Relaxed surfaces of TaKFO2 (P3121)

Miller indices refer to the conventional cell with roughly a = 5.7 Å, c = 7.0 Å. A slab's termination, or an adsorbate's site, needn't be the most stable one. Unless it was free, the lattice is the bulk crystal's, which may come from another functional.

A (02-21) slab (15 F, 15 K, 30 O and 15 Ta atoms), relaxed in r2SCAN with the first 18 atoms held:
75
Lattice="5.7645 0 0 -2.8822 14.9242 0 0 0 27.1458" pbc="T T F"
Ta 1.814 1.051 12.309
Ta -0.745 6.088 12.485
Ta 1.814 11.125 12.66
O 0.513 0.291 13.629
O -0.952 7.722 13.626
K 1.928 7.745 13.65
O 3.322 10.245 13.643
F 3.356 0.291 13.672
F 1.935 2.774 13.661
K 4.791 2.774 13.661
O 0.513 5.258 13.693
F 3.356 5.258 13.65
O 0.439 10.228 13.679
K -0.954 12.728 13.672
O 1.93 12.752 13.696
Ta -1.068 9.348 14.661
Ta 2.137 14.385 14.837
Ta 1.814 4.498 15.013
F 0.671 4.492 6.736
K 4.294 5.878 7.585
K 2.128 12.015 7.703
Ta -1.054 9.399 8.401
Ta 1.456 4.124 8.486
K 2.266 0.902 8.841
O 3.323 8.267 8.851
O 0.54 8.569 8.891
O -1.219 11.169 8.937
F 4.862 1.318 9.067
O 3.232 3.557 9.066
O 0.497 13.439 9.056
F -2.27 13.606 9.139
O 1.616 5.938 9.184
Ta 5.139 3.105 9.924
Ta 1.789 7.59 10
Ta -0.732 12.738 10.127
K 1.949 14.53 11.062
O 0.533 2.009 11.295
F 1.983 9.364 11.299
O 4.849 4.521 11.361
F 3.327 6.929 11.356
O 0.504 7.051 11.418
O 0.437 11.827 11.381
F 3.315 11.867 11.369
O -0.985 14.3 11.355
K 2.144 4.336 11.54
K -0.989 9.417 11.488
O 3.3 1.817 11.552
K 1.73 11.081 15.818
F 0.464 13.673 15.824
O 4.802 1.108 15.934
O 3.384 3.669 15.858
F 0.456 8.598 15.929
O 3.38 8.576 15.92
O 0.526 3.594 15.964
O 1.936 6.123 15.99
F -0.986 11.073 15.985
O -2.45 13.473 16.008
K -0.891 6.122 16.216
K 1.838 0.995 16.35
Ta 4.607 2.705 17.078
Ta 2.202 7.743 17.239
Ta -1.379 12.646 17.647
F 4.881 4.383 18.121
F 0.322 2.057 18.228
O 3.349 2.108 18.192
F 0.6 7.009 18.187
O 1.937 9.456 18.199
O 0.525 12.106 18.211
O 3.4 7.011 18.307
O -1.379 14.206 18.457
K 1.82 4.352 18.628
Ta 2.125 11.247 18.792
K 1.45 14.718 18.925
K -0.767 8.963 19.174
O -1.803 11.451 19.226

A (10-12) slab (12 F, 12 K, 24 O and 12 Ta atoms), relaxed in r2SCAN:
60
Lattice="5.7645 0 0 0 12.2123 0 0 0 27.0663" pbc="T T F"
O 3.628 2.008 7.725
O 3.581 11.245 7.784
K 1.769 6.017 8.102
O 4.721 6.313 8.332
Ta 4.387 0.402 8.573
K 4.541 8.996 8.824
F 0.648 1.356 8.907
Ta 2.532 2.447 9.19
F 1.869 8.644 9.312
O 3.395 4.092 9.702
F 0.387 4.233 9.834
K 1.776 11.266 9.92
Ta 4.653 5.634 9.981
O 4.781 11.666 10.269
O 3.247 6.745 10.729
O 0.35 6.764 10.758
O 2.052 1.982 11.126
K 5.003 2.193 11.234
Ta 1.752 7.964 11.253
O 0.481 9.475 11.611
F 3.34 9.491 11.566
K 1.905 4.701 12.023
Ta 5.01 10.869 12.08
F 4.802 4.741 12.171
O 0.525 0.004 12.582
F 3.36 12.14 12.65
Ta 1.873 1.462 12.931
O 1.894 7.437 13.116
K 4.765 7.429 13.058
O 3.407 2.642 13.545
O 0.524 2.725 13.521
O 4.777 10.143 13.95
K 1.883 10.151 14.008
Ta 4.755 3.905 14.135
F 0.478 5.439 14.417
O 3.407 5.363 14.484
F 1.919 0.627 14.895
K 4.787 0.666 15.043
Ta 2.128 6.71 14.986
F 0.457 8.089 15.5
O 3.363 8.105 15.455
K 2.121 3.174 15.832
Ta 4.634 9.615 15.813
O 4.934 3.385 15.94
O 0.365 10.835 16.338
O 3.233 10.816 16.308
O 1.898 5.913 16.797
K 4.659 6.313 17.146
Ta 1.77 11.946 17.086
F 3.269 1.134 17.232
O 0.513 1.275 17.364
F 4.751 8.936 17.754
Ta 5.414 2.92 17.876
F 3.53 4.011 18.159
K 1.659 8.583 18.242
Ta 1.504 4.966 18.493
O 1.838 11.266 18.734
K 4.652 11.563 18.964
O 0.746 3.359 19.341
O 0.698 6.335 19.282

A (01-11) slab (9 F, 9 K, 18 O and 9 Ta atoms), relaxed in r2SCAN with the first 18 atoms held:
45
Lattice="5.7645 0 0 -2.8822 8.6241 0 0 0 27.8132" pbc="T T F"
O 0.513 1.448 11.851
F 3.356 1.459 11.892
Ta 1.814 5.872 12.034
K -0.954 7.69 12.57
O 1.93 7.72 12.587
Ta 5.019 0.978 13.239
O 3.322 5.294 13.22
O 0.439 5.287 13.259
O -0.952 2.861 13.891
K 1.928 2.891 13.908
Ta -1.068 4.708 14.444
O 0.513 0.509 14.628
F 3.356 0.498 14.587
F -0.948 6.735 15.275
K 1.908 6.735 15.275
O 3.395 4.337 15.921
F 0.474 4.349 15.962
Ta 1.814 0.138 16.105
K 1.663 4.97 6.587
O 0.403 6.846 7.81
O 3.86 5.125 7.929
Ta -1.079 3.447 8.405
Ta -0.691 6.198 9.052
O 0.419 2.444 9.153
O 3.307 2.469 9.28
K 1.869 8.481 9.366
O 1.912 0.032 9.876
Ta 1.787 1.775 10.325
O 0.458 6.164 10.635
F 3.329 6.209 10.559
F 1.926 3.812 11.333
K -0.993 3.806 11.43
O 1.937 1.983 16.601
K 4.873 2.021 16.687
O 0.501 8.242 17.286
Ta 2.184 3.802 17.372
O -2.439 8.157 17.352
O 1.959 5.748 18.004
Ta 1.823 7.567 18.44
F 0.565 3.308 18.507
K -0.877 5.445 18.468
O 3.358 3.291 18.616
K 1.985 1.169 19.62
F 0.326 7.338 19.796
F 2.618 8.561 19.932

A (10-10) slab (18 F, 18 K, 36 O and 18 Ta atoms), relaxed in r2SCAN with the first 40 atoms held:
90
Lattice="5.7645 0 0 0 14.0645 0 0 0 30.5675" pbc="T T F"
O 0.513 3.502 12.011
F 3.356 3.516 11.971
O 0.513 10.534 12.011
F 3.356 10.548 11.971
O 4.812 5.846 12.772
K 1.928 5.86 12.803
K 1.928 12.892 12.803
O 4.812 12.878 12.772
Ta 1.814 2.344 13.001
Ta 1.814 9.376 13.001
O 3.322 1.186 13.633
O 3.322 8.219 13.633
O 0.439 1.158 13.66
O 0.439 8.19 13.66
Ta 4.696 0 14.292
Ta 4.696 7.032 14.292
O 1.93 3.53 14.521
K 4.81 3.516 14.49
K 4.81 10.548 14.49
O 1.93 10.563 14.521
F 0.474 5.86 15.322
O 3.395 5.875 15.282
F 0.474 12.892 15.322
O 3.395 12.907 15.282
K 1.908 1.172 16.143
F 4.817 1.172 16.143
Ta 2.137 4.688 16.143
K 1.908 8.204 16.143
F 4.817 8.204 16.143
Ta 2.137 11.72 16.143
F 0.474 3.516 16.963
O 3.395 3.502 17.003
F 0.474 10.548 16.963
O 3.395 10.534 17.003
O 1.93 5.846 17.764
K 4.81 5.86 17.795
O 1.93 12.878 17.764
K 4.81 12.892 17.795
Ta 4.696 2.344 17.993
Ta 4.696 9.376 17.993
K 4.441 5.602 7.427
O 0.3 0.571 7.676
O 1.633 5.924 7.857
O 1.092 8.794 7.853
Ta 4.809 1.884 8.414
Ta 5.069 8.946 8.45
O 3.031 1.265 8.64
O 3.421 8.014 8.729
K 2.187 10.962 8.941
Ta 1.55 7.234 9.059
Ta 1.365 0.348 9.181
K 1.959 3.753 9.37
O 4.859 3.438 9.529
O 4.911 10.49 9.569
O 0.458 5.944 10.329
O 0.482 13.003 10.289
F 3.363 5.706 10.404
F 3.413 12.777 10.438
Ta 5.043 4.726 11.143
Ta 5.055 11.746 11.113
F 1.912 1.129 11.181
F 1.911 8.183 11.157
K 4.638 8.154 11.332
K 4.646 1.129 11.374
O 0.446 8.197 18.548
O 3.313 1.148 18.623
O 0.452 1.194 18.605
O 3.32 8.178 18.563
Ta 1.819 7.043 19.273
Ta 1.819 14.058 19.281
O 4.815 10.522 19.441
O 4.744 3.537 19.508
K 1.95 3.415 19.725
K 1.943 10.465 19.733
F 3.297 5.786 20.131
O 0.437 5.886 20.13
F 3.317 12.846 20.149
O 0.483 12.922 20.191
F 2.03 0.984 21.046
F 2.016 8.049 20.971
Ta 5.038 4.754 21.091
Ta 5.044 11.797 21.282
K 4.921 1.206 21.422
K 4.804 8.376 21.724
F 3.461 10.68 21.797
O 0.246 3.567 21.964
O 0.49 10.693 21.994
F 4.369 5.863 22.523
O 4.752 13.005 22.604
K 2.084 12.647 22.965

A (11-22) slab (15 F, 15 K, 30 O and 15 Ta atoms), relaxed in r2SCAN with the first 27 atoms held:
75
Lattice="9.093 0 0 0 9.9844 0 0 0 26.7445" pbc="T T F"
O 2.415 2.51 11.459
O 2.437 7.475 11.478
Ta 0.649 8.134 11.788
K 5.123 3.34 11.877
O 5.132 8.363 11.887
F 7.857 9.164 12.238
O 7.844 4.132 12.277
F 1.478 0 12.625
K 1.495 4.992 12.604
Ta 5.897 0 12.781
O 4.182 0.861 13.002
F 4.217 5.813 12.981
Ta 2.461 1.851 13.274
O 6.923 1.622 13.355
K 6.936 6.645 13.363
O 0.61 2.482 13.707
O 0.588 7.502 13.688
Ta 7.914 3.142 14.017
O 3.305 3.371 14.116
K 3.295 8.332 14.106
F 6.03 4.172 14.467
O 6.017 9.124 14.506
K 8.761 0 14.834
F 8.744 4.992 14.854
Ta 4.07 4.992 15.01
F 2.39 0.821 15.21
O 2.354 5.853 15.231
K 5.511 5.422 7.709
O 1.603 2.158 7.876
F 1.995 9.309 7.933
F 5.514 0.349 7.989
Ta 6.147 2.133 8.544
Ta 0.673 0.634 8.635
O 7.957 1.215 8.584
F 7.899 6.006 8.728
K 1.542 6.727 8.694
O 4.278 2.516 9.104
O 4.312 7.315 9.28
K 6.931 8.542 9.358
Ta 2.404 2.817 9.459
O 6.858 3.556 9.572
K 3.736 9.84 9.904
F 0.532 4.089 10.08
O 0.494 9.288 10.113
Ta 7.754 5.04 10.548
F 3.375 5.002 10.603
F 6.153 0.629 10.906
O 6.071 5.871 10.903
Ta 4.31 6.816 11.006
O 8.804 6.614 11.172
K 8.599 1.715 11.27
K 5.121 1.49 15.437
Ta 0.659 6.833 15.511
O 5.105 6.595 15.555
O 7.79 2.419 15.926
O 7.861 7.478 15.92
O 1.48 8.406 16.218
Ta 6.091 8.069 16.338
K 1.475 3.488 16.495
F 4.135 9.138 16.678
O 4.27 4.1 16.805
F 6.869 9.929 17.031
K 7.152 5.083 17.43
F 0.575 5.981 17.377
Ta 2.187 9.794 17.408
O 0.377 0.593 17.585
Ta 7.978 1.839 17.703
O 3.097 1.535 17.906
Ta 4.462 2.781 18.148
O 6.054 7.472 18.058
O 8.82 3.226 18.405
K 3.535 6.55 18.439
O 6.226 2.266 18.555
K 8.619 8.11 18.776
O 2.201 8.81 18.869

A (02-21) slab (30 F, 30 K, 60 O and 30 Ta atoms), relaxed in r2SCAN with the first 36 atoms held:
150
Lattice="5.7645 0 0 0 29.8485 0 0 0 27.3216" pbc="T T F"
Ta 1.814 1.051 12.309
Ta 4.696 15.975 12.309
Ta 5.019 6.088 12.485
Ta 2.137 21.012 12.485
Ta 1.814 11.125 12.66
Ta 4.696 26.049 12.66
O 0.513 0.291 13.629
K 1.928 7.745 13.65
O 4.812 7.722 13.626
O 3.322 10.245 13.643
O 3.395 15.215 13.629
O 1.93 22.646 13.626
K 4.81 22.67 13.65
O 0.439 25.17 13.643
F 3.356 0.291 13.672
F 1.935 2.774 13.661
K 4.791 2.774 13.661
O 0.513 5.258 13.693
F 3.356 5.258 13.65
O 0.439 10.228 13.679
K 4.81 12.728 13.672
O 1.93 12.752 13.696
F 0.474 15.215 13.672
K 1.908 17.699 13.661
F 4.817 17.699 13.661
F 0.474 20.182 13.65
O 3.395 20.182 13.693
O 3.322 25.152 13.679
K 1.928 27.652 13.672
O 4.812 27.676 13.696
Ta 4.696 9.348 14.661
Ta 1.814 24.272 14.661
Ta 2.137 14.385 14.837
Ta 5.019 29.309 14.837
Ta 1.814 4.498 15.013
Ta 4.696 19.422 15.013
F 0.669 4.491 6.749
K 4.317 5.9 7.636
K 2.096 12.029 7.723
O 3.962 23.949 8.102
K 5.009 26.426 8.142
Ta 4.711 9.422 8.394
K 1.447 20.677 8.38
Ta 1.469 4.117 8.489
Ta 2.121 24.135 8.532
K 4.696 16.165 8.711
K 2.281 0.852 8.798
O 3.309 8.313 8.863
O 0.517 8.553 8.893
O 4.603 11.213 8.884
O 4.369 21.183 8.859
O 0.48 13.53 9.021
F 4.874 1.313 9.072
O 3.243 3.547 9.07
O 0.468 18.379 9.132
F 3.205 18.423 9.094
O 0.526 23.261 9.102
O 1.906 25.911 9.15
O 3.41 28.324 9.054
F 0.619 28.374 9.112
O 1.636 5.937 9.18
F 3.473 13.616 9.161
F 1.984 16.101 9.184
Ta 4.382 22.741 9.672
Ta 5.143 3.099 9.931
Ta 1.786 7.594 9.998
Ta 5.054 12.778 10.091
Ta 2.181 27.622 10.12
Ta 1.724 17.771 10.242
K 4.722 19.479 10.979
K 4.847 29.439 11.034
K 1.972 14.368 11.136
O 0.53 2.017 11.307
F 1.974 9.362 11.293
O 0.465 11.858 11.348
O 3.405 16.867 11.346
O 3.317 21.923 11.318
F 4.78 24.328 11.341
O 1.883 29.238 11.334
O 4.852 4.522 11.354
F 3.329 6.932 11.351
O 0.507 7.048 11.415
F 3.34 11.882 11.375
O 4.828 14.331 11.355
O 1.922 19.366 11.392
F 0.43 26.78 11.378
O 3.353 26.794 11.43
K 2.145 4.337 11.542
K 4.778 9.426 11.486
O 0.5 16.8 11.453
F 0.465 21.723 11.5
K 1.723 24.305 11.503
O 3.301 1.821 11.558
K 1.896 11.047 15.836
K 5.027 16.136 15.78
O 0.418 18.652 15.763
K 4.605 26.017 15.819
F 3.348 28.599 15.821
O 4.804 1.107 15.929
O 3.382 3.673 15.869
F 0.458 8.591 15.947
O 3.389 13.426 15.906
O 0.471 23.527 15.891
F 3.312 23.541 15.943
O 0.523 3.606 15.975
O 1.946 6.142 15.966
O 3.347 8.615 15.973
F 4.856 11.111 16.029
F 0.447 13.541 15.97
O 1.969 15.951 15.968
O 3.412 18.456 16.015
O 4.766 21.083 15.987
F 1.897 25.994 15.981
O 0.435 28.399 16.004
K 4.855 6.105 16.186
K 1.839 0.994 16.342
K 1.964 20.883 16.287
Ta 4.606 2.702 17.079
Ta 2.172 7.695 17.231
Ta 5.063 22.7 17.202
Ta 4.669 12.879 17.323
Ta 2.261 17.374 17.39
Ta 1.499 27.58 17.65
F 4.867 4.372 18.138
O 4.518 14.536 18.142
F 0.323 2.051 18.228
O 3.35 2.094 18.19
F 0.591 6.858 18.16
F 1.992 19.16 18.249
F 3.501 21.948 18.209
O 4.788 24.411 18.172
O 3.408 27.06 18.22
O 3.363 6.944 18.3
O 0.361 16.926 18.251
O 0.527 21.997 18.268
O 1.721 9.26 18.437
O 3.399 11.92 18.429
O 0.426 12.16 18.458
K 5.164 19.621 18.524
O 1.487 29.139 18.463
K 1.814 4.308 18.611
Ta 4.352 16.356 18.833
Ta 5.004 26.187 18.79
Ta 1.829 11.051 18.927
K 4.329 29.645 18.942
K 2.127 23.896 19.18
O 1.08 26.373 19.219
K 4.978 8.444 19.598
K 1.435 14.573 19.686
F 3.551 15.982 20.572

A (0001) slab (24 F, 24 K, 48 O and 24 Ta atoms), relaxed in r2SCAN with the first 44 atoms held:
120
Lattice="11.529 0 0 -5.7645 9.9844 0 0 0 29.6245" pbc="T T F"
Ta -1.068 1.851 12.468
Ta 4.696 1.851 12.468
Ta -3.951 6.843 12.468
Ta 1.814 6.843 12.468
K 1.908 0 13.64
F 4.817 0 13.64
K 7.673 0 13.64
F 10.581 0 13.64
O 0.439 2.482 13.626
O 6.204 2.482 13.626
K -0.974 4.992 13.64
F 1.935 4.992 13.64
K 4.791 4.992 13.64
F 7.699 4.992 13.64
O -2.443 7.475 13.626
O 3.322 7.475 13.626
O 3.322 2.51 13.655
O 9.086 2.51 13.655
O 0.439 7.502 13.655
O 6.204 7.502 13.655
Ta 1.814 3.142 14.812
Ta 7.578 3.142 14.812
Ta -1.068 8.134 14.812
Ta 4.696 8.134 14.812
O 1.93 1.622 15.999
O 7.695 1.622 15.999
K -0.954 1.653 15.984
K 4.81 1.653 15.984
O 0.513 4.132 15.97
O 6.277 4.132 15.97
F -2.408 4.172 15.984
F 3.356 4.172 15.984
K -3.836 6.645 15.984
O -0.952 6.614 15.999
K 1.928 6.645 15.984
O 4.812 6.614 15.999
O -2.369 9.124 15.97
O 3.395 9.124 15.97
F -5.291 9.164 15.984
F 0.474 9.164 15.984
Ta 2.137 0 17.156
Ta 7.901 0 17.156
Ta -0.745 4.992 17.156
Ta 5.019 4.992 17.156
F 2.638 4.133 6.693
K 0.793 5.846 7.021
K -0.667 9.665 7.258
Ta 3.203 3.108 8.225
Ta 5.914 2.935 8.324
Ta 3.425 8.056 8.263
O 6.281 4.753 8.576
O 3.365 9.943 8.57
K -0.619 1.808 8.667
K -3.658 6.69 8.824
O 0.626 4.155 9.016
O -0.974 6.442 8.959
O -2.43 9.101 9.006
O 2.165 1.715 9.134
O 4.224 6.624 9.102
O 6.98 1.525 9.155
F -2.214 4.044 9.229
F -5.201 9.417 9.217
F 0.576 8.974 9.259
Ta 4.671 4.713 9.814
Ta -0.626 5.013 9.991
Ta 2.263 0.022 10.075
Ta 7.848 0.001 10.056
K -0.919 8.243 11.109
K 7.686 3.447 11.165
K 4.889 8.261 11.221
O 9.126 0.834 11.302
O 3.415 0.754 11.441
F 0.479 0.854 11.421
O -0.94 3.332 11.384
O 4.716 3.332 11.376
K 1.878 3.354 11.355
F -2.374 5.843 11.431
O 0.491 5.815 11.42
O 6.407 5.862 11.41
O -3.828 8.389 11.364
O 1.966 8.368 11.407
F 6.227 0.703 11.53
F 3.277 5.691 11.467
F 6.157 0.708 18.053
F 0.478 0.79 18.171
O -1.04 3.343 18.169
F -2.387 5.829 18.197
O -3.853 8.341 18.232
K -0.958 8.335 18.157
O 1.855 8.319 18.165
O 3.404 0.793 18.29
O 9.113 0.792 18.295
O 4.826 3.343 18.309
O 0.463 5.849 18.292
F 3.319 5.79 18.3
O 6.27 5.853 18.33
K 4.815 8.413 18.544
K 1.958 3.44 18.645
K 7.622 3.324 18.717
Ta 7.507 6.867 19.532
Ta 4.686 1.82 19.578
Ta -1.021 1.95 19.592
Ta 1.83 6.979 19.57
F 10.661 0.157 20.46
O 6.219 1.79 20.52
O 0.417 2.575 20.469
F 7.936 5.194 20.518
O 3.263 7.495 20.475
O -2.369 7.63 20.496
F 1.648 5.297 20.631
O 0.489 7.973 20.609
O 3.495 2.494 20.719
O 9.214 2.558 20.653
O 6.316 7.503 20.65
K 4.559 5.172 21.047
K 8.114 0.189 21.206
K -0.984 4.821 21.237
K 1.645 0.532 21.373
Ta -1.116 8.592 21.374
F -1.794 9.684 22.779
